Relaxed structures from a DFT study of C on Al's site in Al2O3 (R-3c)

They can include metastable forms, forms that only their symmetry keeps from distorting, and reference structures, such as a clean host or a free molecule. Many lattices were held, and may come from another functional. Learned potentials proposed many of the starting structures, and made any amorphous part.

A supercell with the defect (75 Al, 1 C and 114 O atoms, charge +3, net moment 2 μB), relaxed in HSE06:
190
Lattice="4.7596 10.9917 -4.3321 7.1393 -9.6178 -4.3321 -11.8989 -1.374 -4.3321" pbc="T T T"
O -1.28 -0.009 -11.898
C 0.011 0.008 -11.874
O 0.663 1.124 -11.907
O 0.666 -1.112 -11.828
Al -0.038 -2.836 -10.57
Al 2.481 1.391 -10.551
Al -2.313 1.432 -10.48
O -3.123 -5.401 -9.75
O -0.942 -4.163 -9.754
O 1.619 -2.815 -9.792
O -3.241 -0.007 -9.781
O 1.633 2.815 -9.783
O -3.115 -2.874 -9.746
O 4.051 -1.263 -9.743
O 6.245 -0.003 -9.748
O 4.088 1.268 -9.749
O -3.113 2.886 -9.734
O -0.932 4.121 -9.744
O -3.114 5.4 -9.743
O -0.759 1.26 -9.6
O -0.747 -1.411 -9.539
O 1.628 0.056 -9.533
Al -4.774 -5.484 -8.909
Al -0.009 -5.519 -8.893
Al 2.437 -1.468 -8.856
Al 7.142 -1.391 -8.912
Al -4.759 2.764 -8.897
Al -0.009 2.753 -8.881
Al 4.786 2.76 -8.891
Al -2.361 6.868 -8.912
Al -2.491 -1.384 -8.841
Al -4.828 -8.192 -8.481
Al 9.517 -0.084 -8.485
Al -4.673 8.28 -8.48
Al -2.392 -4.156 -8.435
Al 2.369 -4.158 -8.419
Al -4.78 0.025 -8.419
Al 4.8 0.013 -8.434
Al -0.042 0.055 -8.373
Al -2.383 4.132 -8.406
Al 2.384 4.113 -8.425
O -6.404 -8.393 -7.568
O -1.73 -8.406 -7.601
O -4.05 -6.794 -7.587
O 0.718 -6.768 -7.575
O -6.219 -5.502 -7.586
O -1.467 -5.514 -7.584
O 3.294 -5.499 -7.585
O -4.029 -4.248 -7.584
O 0.72 -4.237 -7.592
O 5.48 -4.225 -7.587
O 3.099 -2.65 -7.58
O -6.408 -2.636 -7.593
O -1.632 -2.64 -7.622
O 7.871 -2.636 -7.59
O -3.858 -1.367 -7.576
O 0.915 -1.372 -7.573
O 5.692 -1.363 -7.581
O 10.484 -1.358 -7.567
O -6.413 -0.104 -7.592
O 3.094 -0.085 -7.625
O 7.919 -0.113 -7.585
O -4.032 1.496 -7.585
O 5.519 1.487 -7.577
O 3.314 2.744 -7.59
O 8.169 2.706 -7.587
O -6.219 2.763 -7.574
O -4.042 4.029 -7.578
O 0.733 4.008 -7.59
O 5.51 4.003 -7.574
O -1.662 5.622 -7.579
O 3.113 5.597 -7.599
O -6.413 5.703 -7.606
O -3.857 6.91 -7.583
O 0.923 6.863 -7.595
O -1.65 8.137 -7.591
O -4.058 9.756 -7.562
O -1.682 -0.122 -7.535
O 0.735 1.498 -7.543
O -1.467 2.777 -7.543
Al 4.76 5.479 -6.751
Al -7.145 -6.858 -6.726
Al -2.403 -6.873 -6.742
Al 2.37 -6.866 -6.735
Al -4.758 -2.76 -6.739
Al 0.007 -2.757 -6.73
Al 9.496 -2.772 -6.741
Al 4.762 -2.74 -6.738
Al -7.131 1.381 -6.744
Al -2.391 1.395 -6.726
Al 2.379 1.403 -6.719
Al 7.181 1.372 -6.743
Al -4.747 5.515 -6.748
Al -0.003 5.49 -6.746
Al -2.344 9.611 -6.739
Al -4.768 -5.505 -6.254
Al -0.01 -5.506 -6.252
Al 4.748 -5.466 -6.282
Al -7.107 -1.379 -6.286
Al 7.138 -1.375 -6.259
Al -9.528 2.735 -6.256
Al 4.78 2.738 -6.253
Al -4.762 2.762 -6.251
Al 2.359 6.839 -6.293
Al -2.367 6.874 -6.258
Al 7.141 6.876 -6.251
Al 2.402 -9.616 -6.248
Al 2.352 -1.38 -6.226
Al -2.383 -1.341 -6.215
Al -0.006 2.755 -6.241
O 4.088 -9.736 -5.371
O 1.682 -8.134 -5.393
O 6.384 -8.142 -5.415
O -0.929 -6.896 -5.429
O 3.826 -6.828 -5.422
O -3.113 -5.631 -5.426
O 1.639 -5.61 -5.41
O 6.396 -5.605 -5.426
O -5.481 -4.01 -5.422
O -0.734 -4.014 -5.429
O 4.023 -3.998 -5.415
O 1.451 -2.756 -5.407
O -8.052 -2.735 -5.424
O -3.288 -2.749 -5.432
O 6.209 -2.743 -5.419
O -10.243 -1.464 -5.409
O -5.477 -1.487 -5.417
O -0.729 -1.492 -5.411
O 4.022 -1.471 -5.438
O -7.826 0.102 -5.428
O -3.12 0.125 -5.393
O 1.655 0.115 -5.412
O 6.436 0.123 -5.419
O -10.469 1.336 -5.376
O -5.679 1.385 -5.411
O -0.93 1.379 -5.403
O 3.843 1.37 -5.427
O -7.884 2.614 -5.399
O -3.122 2.645 -5.407
O 1.654 2.639 -5.403
O 6.444 2.642 -5.423
O -0.731 4.242 -5.409
O 4.04 4.218 -5.414
O -5.51 4.257 -5.426
O -3.323 5.514 -5.418
O 1.455 5.486 -5.421
O 6.208 5.515 -5.399
O 4.002 6.715 -5.435
O -0.723 6.757 -5.421
O 1.667 8.34 -5.426
O 6.395 8.398 -5.373
O 3.871 9.594 -5.412
Al -9.432 0.005 -4.666
Al 4.722 8.151 -4.682
Al 4.716 -8.165 -4.64
Al -2.381 -4.136 -4.593
Al 2.376 -4.13 -4.571
Al -4.765 0.006 -4.569
Al -0.003 0.004 -4.592
Al 4.768 0.002 -4.591
Al -2.385 4.129 -4.585
Al 2.383 4.121 -4.577
Al 2.39 -6.867 -4.08
Al -0.001 -2.754 -4.093
Al 4.755 -2.751 -4.093
Al -4.754 -2.746 -4.096
Al -7.125 1.373 -4.093
Al -2.388 1.38 -4.088
Al 2.384 1.378 -4.09
Al -0.003 5.49 -4.099
Al 4.755 5.475 -4.098
O -1.647 -2.871 -3.254
O 3.307 0.006 -3.253
O 3.114 5.385 -3.251
O 3.11 -5.388 -3.241
O 0.922 -4.116 -3.231
O 3.103 -2.858 -3.242
O -4.026 -1.261 -3.239
O 0.732 -1.26 -3.249
O -6.217 0.003 -3.248
O -1.456 -0.006 -3.247
O -4.025 1.259 -3.22
O 0.727 1.262 -3.246
O -1.661 2.865 -3.249
O 3.104 2.855 -3.23
O 0.925 4.119 -3.239
Al -2.373 -1.389 -2.445
Al 2.389 -1.364 -2.444
Al -0.015 2.751 -2.443
Al -0.001 0.001 -1.975
